Relaxed crystal structures

CaY2Ge4O12 (Cmme), relaxed in r2SCAN:
{"group": "Cmme", "cell": {"a": 14.159, "b": 14.182, "c": 5.071}, "sites": [["Ca", "4c", 0, 0, 0], ["Y", "4a", 0.25, 0, 0], ["Y", "4e", 0.25, 0.25, 0], ["Ge", "16o", 0.1141, 0.1356, 0.4959], ["O", "8m", 0, 0.1304, 0.6478], ["O", "8n", 0.126, 0.25, 0.336], ["O", "16o", 0.1224, 0.0546, 0.2465], ["O", "16o", 0.1927, 0.1347, 0.7572]]}

Ca2GeO4 (Pnma), relaxed in r2SCAN:
{"group": "Pnma", "cell": {"a": 11.388, "b": 6.778, "c": 5.238}, "sites": [["Ca", "4a", 0, 0, 0], ["Ca", "4c", 0.2204, 0.25, 0.4922], ["Ge", "4c", 0.4039, 0.25, 0.9303], ["O", "4c", 0.0461, 0.25, 0.7124], ["O", "4c", 0.4072, 0.25, 0.2634], ["O", "8d", 0.1637, 0.5438, 0.2837]]}
